Relaxed structures: Fm-3m SrF2(110) on Pa-3 PtP2(100)

4 cells of SrF2(110) on 3 of PtP2(100), with [1-10] along [011]; the film is strained by +5.0% and −1.1% in the plane and −1.6% along its normal. The learned potential PET-MAD placed the film on the substrate, for up to three pairs of terminations. DFT then relaxed up to 6 Å on each side of the interface, with the rest of the substrate held and the rest of the film rigid, and the same atoms of each slab alone.

The interface (72 F, 96 P, 48 Pt and 36 Sr atoms), relaxed in r2SCAN+rVV10:
252
Lattice="5.7128 5.7128 0 -11.4257 5.7128 0 0 0 53.76" pbc="T T F"
P -0.693 0.727 6.879
P -2.164 3.588 6.884
P 3.548 3.588 6.884
P -6.406 6.44 6.879
P -0.693 6.44 6.879
P -2.164 9.301 6.884
Pt -0.045 2.86 7.559
Pt -8.526 5.716 7.562
Pt -2.813 5.716 7.562
Pt 2.9 5.716 7.562
Pt -5.758 8.573 7.559
Pt -0.045 8.573 7.559
P -3.492 2.241 7.982
P 2.221 2.241 7.982
P -5.08 5.098 7.984
P 0.633 5.098 7.984
P -3.491 7.954 7.982
P -5.08 10.811 7.984
P -0.634 2.217 9.705
P -7.934 5.073 9.707
P -2.221 5.073 9.707
P 3.492 5.073 9.707
P -6.347 7.93 9.705
P -0.634 7.93 9.705
Pt -2.861 2.851 10.317
Pt 2.852 2.851 10.317
Pt -5.708 5.709 10.318
Pt 0.004 5.709 10.318
Pt -2.861 8.563 10.317
Pt -5.708 11.422 10.318
P -5.075 3.492 10.924
P 0.638 3.492 10.924
P -9.206 6.349 10.925
P -3.494 6.349 10.925
P 2.219 6.349 10.925
P -5.075 9.205 10.924
P -0.628 0.628 12.529
P -2.228 3.484 12.529
P 3.484 3.484 12.529
P -6.341 6.341 12.529
P -0.628 6.341 12.529
P -2.228 9.197 12.529
Pt -5.713 2.856 13.157
Pt 0 2.856 13.157
Pt -8.569 5.713 13.157
Pt -2.856 5.713 13.157
Pt 2.856 5.713 13.157
Pt -5.713 8.569 13.157
P -3.484 2.228 13.785
P 2.229 2.228 13.785
P -5.085 5.085 13.785
P 0.628 5.085 13.785
P -3.484 7.941 13.785
P -5.085 10.798 13.785
P -0.628 2.228 15.386
P -7.941 5.085 15.386
P -2.228 5.085 15.386
P 3.484 5.085 15.386
P -6.341 7.941 15.386
P -0.628 7.941 15.386
Pt 0 0 16.014
Pt -2.856 2.856 16.014
Pt 2.856 2.856 16.014
Pt -5.713 5.713 16.014
Pt 0 5.713 16.014
Pt -2.856 8.569 16.014
P -5.085 3.484 16.642
P 0.628 3.484 16.642
P -9.197 6.341 16.642
P -3.484 6.341 16.642
P 2.229 6.341 16.642
P -5.085 9.197 16.642
P -0.628 0.628 18.242
P -2.228 3.484 18.242
P 3.484 3.484 18.242
P -6.341 6.341 18.242
P -0.628 6.341 18.242
P -2.228 9.197 18.242
Pt -5.713 2.856 18.87
Pt 0 2.856 18.87
Pt -8.569 5.713 18.87
Pt -2.856 5.713 18.87
Pt 2.856 5.713 18.87
Pt -5.713 8.569 18.87
P -3.484 2.228 19.498
P 2.229 2.228 19.498
P -5.085 5.085 19.498
P 0.628 5.085 19.498
P -3.484 7.941 19.498
P -5.085 10.798 19.498
P -0.628 2.228 21.099
P -7.941 5.085 21.099
P -2.228 5.085 21.099
P 3.484 5.085 21.099
P -6.341 7.941 21.099
P -0.628 7.941 21.099
Pt 0 0 21.726
Pt -2.856 2.856 21.726
Pt 2.856 2.856 21.726
Pt -5.713 5.713 21.726
Pt 0 5.713 21.726
Pt -2.856 8.569 21.726
P -5.085 3.484 22.354
P 0.628 3.484 22.354
P -9.197 6.341 22.354
P -3.484 6.341 22.354
P 2.229 6.341 22.354
P -5.085 9.197 22.354
P -0.64 0.651 23.959
P -2.227 3.499 23.966
P 3.487 3.5 23.956
P -6.349 6.343 23.961
P -0.636 6.345 23.96
P -2.228 9.2 23.967
Pt 0.003 2.874 24.596
Pt -8.569 5.708 24.584
Pt -2.849 5.715 24.607
Pt 2.86 5.719 24.571
Pt -5.729 8.566 24.579
Pt -0.014 8.569 24.585
P -3.499 2.226 25.203
P -5.088 5.077 25.217
P 0.642 5.093 25.193
P -9.196 7.93 25.193
P -3.492 7.925 25.21
P -5.092 10.79 25.185
P -6.352 8.006 26.841
P -0.688 2.279 26.862
P -7.954 5.139 26.86
P -2.251 5.174 26.947
P 3.465 5.156 26.879
P -0.627 8.009 26.882
Pt 0.019 0.057 27.291
Pt -2.913 2.93 27.331
Pt 2.823 2.913 27.327
Pt -5.695 5.769 27.324
Pt -2.904 8.611 27.317
Pt 0.022 5.795 27.366
P 0.657 3.64 27.91
P -9.256 6.479 27.989
P 2.161 6.515 28.027
P -5.058 9.349 27.975
P -5.067 3.639 28.052
P -3.558 6.492 28.087
F 0.283 3.287 29.464
Sr -1.359 5.144 30.824
F -1.056 7.48 30.816
F -8.095 8.813 30.845
F -6.078 6.761 30.863
Sr 1.278 7.802 30.9
F -11.023 5.976 30.963
Sr -8.517 6.374 31.013
Sr -5.666 9.213 31.019
F -3.266 9.701 30.959
F -3.523 4.258 31.057
F 0.979 5.463 31.078
F -0.461 3.736 32.66
Sr 2.203 4.21 32.731
Sr -4.906 5.622 32.748
F 2.688 6.87 32.697
F -2.41 6.056 32.832
Sr -2.121 8.539 32.794
Sr -0.571 1.278 32.92
F -5.356 3.145 32.87
F -7.396 5.293 32.901
F -9.571 7.462 32.926
F -4.584 8.102 32.897
F -6.763 10.274 32.938
F 1.149 5.267 34.742
F -3.832 4.545 34.812
Sr -1.359 4.911 34.811
F -0.979 7.396 34.846
Sr 1.511 7.779 34.829
F -1.688 2.4 34.869
F -10.959 5.954 34.872
Sr -8.457 6.338 34.888
F -5.967 6.676 34.852
F -8.134 8.834 34.859
Sr -5.636 9.164 34.889
F -3.145 9.56 34.86
Sr -0.624 1.33 36.849
F -5.266 3.115 36.849
F -0.267 3.83 36.849
Sr 2.232 4.187 36.849
F -7.408 5.258 36.849
Sr -4.909 5.615 36.849
F -2.409 5.972 36.849
F 2.589 6.686 36.849
F -9.55 7.4 36.849
F -4.552 8.114 36.849
Sr -2.052 8.471 36.849
F -6.694 10.257 36.849
F -1.695 2.401 38.859
F -3.837 4.544 38.859
Sr -1.338 4.901 38.859
F 1.161 5.258 38.859
F -10.979 5.972 38.859
Sr -8.479 6.329 38.859
F -5.98 6.686 38.859
F -0.981 7.4 38.859
Sr 1.518 7.757 38.859
F -8.122 8.828 38.859
Sr -5.623 9.185 38.859
F -3.123 9.542 38.859
Sr -0.624 1.33 40.868
F -5.266 3.115 40.868
F -0.267 3.83 40.868
Sr 2.232 4.187 40.868
F -7.408 5.258 40.868
Sr -4.909 5.615 40.868
F -2.409 5.972 40.868
F 2.589 6.686 40.868
F -9.55 7.4 40.868
F -4.552 8.114 40.868
Sr -2.052 8.471 40.868
F -6.694 10.257 40.868
F -1.691 2.397 42.889
F -3.835 4.544 42.889
Sr -1.337 4.9 42.852
F 1.166 5.254 42.889
F -10.976 5.972 42.889
Sr -8.478 6.328 42.852
F -5.976 6.682 42.889
F -0.979 7.4 42.889
Sr 1.519 7.757 42.852
F -8.12 8.828 42.889
Sr -5.622 9.185 42.852
F -3.119 9.539 42.889
F -5.27 3.119 44.863
F -0.261 3.824 44.862
F -7.402 5.253 44.862
F -2.414 5.975 44.863
F 2.595 6.681 44.862
F -9.555 7.403 44.863
F -4.546 8.109 44.862
F -6.698 10.26 44.863
Sr -0.625 1.328 44.973
Sr 2.232 4.184 44.973
Sr -4.909 5.613 44.973
Sr -2.053 8.469 44.973
Sr -1.337 4.897 46.731
Sr -8.478 6.325 46.731
Sr 1.52 7.753 46.731
Sr -5.621 9.182 46.731
F -1.773 2.48 46.885
F -3.755 4.464 46.887
F 1.083 5.337 46.885
F -10.896 5.892 46.887
F -6.058 6.765 46.885
F -0.898 7.32 46.887
F -8.039 8.748 46.887
F -3.201 9.621 46.885

The strained slab of Fm-3m SrF2(110) alone (72 F and 36 Sr atoms), relaxed in r2SCAN+rVV10:
108
Lattice="5.7128 5.7128 0 -11.4257 5.7128 0 0 0 30.24" pbc="T T F"
F -1.768 2.467 7.093
F -3.751 4.452 7.092
F 1.089 5.323 7.093
F -10.892 5.88 7.092
F -6.052 6.751 7.093
F -0.894 7.308 7.092
F -8.035 8.736 7.092
F -3.196 9.608 7.093
Sr -1.331 4.884 7.247
Sr -8.472 6.312 7.247
Sr 1.525 7.74 7.247
Sr -5.616 9.169 7.247
Sr -0.619 1.316 9.001
Sr 2.238 4.172 9.001
Sr -4.903 5.6 9.001
Sr -2.047 8.457 9.001
F -5.264 3.106 9.116
F -0.254 3.811 9.117
F -7.395 5.239 9.117
F -2.408 5.963 9.116
F 2.602 6.668 9.117
F -9.549 7.391 9.116
F -4.539 8.096 9.117
F -6.692 10.247 9.116
F -1.687 2.387 11.091
F -3.831 4.532 11.091
Sr -1.333 4.887 11.128
F 1.169 5.243 11.091
F -10.972 5.96 11.091
Sr -8.474 6.315 11.128
F -5.972 6.671 11.091
F -0.974 7.388 11.091
Sr 1.524 7.744 11.128
F -8.115 8.817 11.091
Sr -5.617 9.172 11.128
F -3.115 9.528 11.091
Sr -0.619 1.318 13.111
F -5.26 3.103 13.111
F -0.261 3.817 13.111
Sr 2.238 4.174 13.111
F -7.403 5.245 13.111
Sr -4.903 5.603 13.111
F -2.404 5.96 13.111
F 2.595 6.674 13.111
F -9.545 7.388 13.111
F -4.546 8.102 13.111
Sr -2.047 8.459 13.111
F -6.688 10.244 13.111
F -1.69 2.389 15.12
F -3.832 4.531 15.12
Sr -1.333 4.888 15.12
F 1.167 5.245 15.12
F -10.973 5.959 15.12
Sr -8.474 6.317 15.12
F -5.974 6.674 15.12
F -0.976 7.388 15.12
Sr 1.524 7.745 15.12
F -8.117 8.816 15.12
Sr -5.617 9.173 15.12
F -3.118 9.53 15.12
Sr -0.619 1.318 17.129
F -5.26 3.103 17.129
F -0.261 3.817 17.129
Sr 2.238 4.174 17.129
F -7.403 5.245 17.129
Sr -4.903 5.603 17.129
F -2.404 5.96 17.129
F 2.595 6.674 17.129
F -9.545 7.388 17.129
F -4.546 8.102 17.129
Sr -2.047 8.459 17.129
F -6.688 10.244 17.129
Sr -1.332 4.888 19.113
Sr -8.473 6.316 19.113
Sr 1.525 7.744 19.113
Sr -5.616 9.172 19.113
F -1.685 2.385 19.15
F -3.829 4.531 19.15
F 1.171 5.242 19.15
F -10.97 5.959 19.15
F -5.97 6.67 19.15
F -0.973 7.388 19.15
F -8.114 8.816 19.15
F -3.114 9.526 19.15
F -5.265 3.106 21.125
F -0.256 3.812 21.123
F -7.397 5.24 21.123
F -2.408 5.963 21.125
F 2.601 6.668 21.123
F -9.549 7.391 21.125
F -4.54 8.097 21.123
F -6.693 10.247 21.125
Sr -0.619 1.316 21.234
Sr 2.237 4.172 21.234
Sr -4.904 5.6 21.234
Sr -2.047 8.457 21.234
Sr -1.331 4.885 22.992
Sr -8.472 6.313 22.992
Sr 1.526 7.741 22.992
Sr -5.616 9.169 22.992
F -1.768 2.468 23.147
F -3.749 4.451 23.148
F 1.089 5.324 23.147
F -10.89 5.88 23.148
F -6.052 6.752 23.147
F -0.893 7.308 23.148
F -8.034 8.736 23.148
F -3.196 9.609 23.147
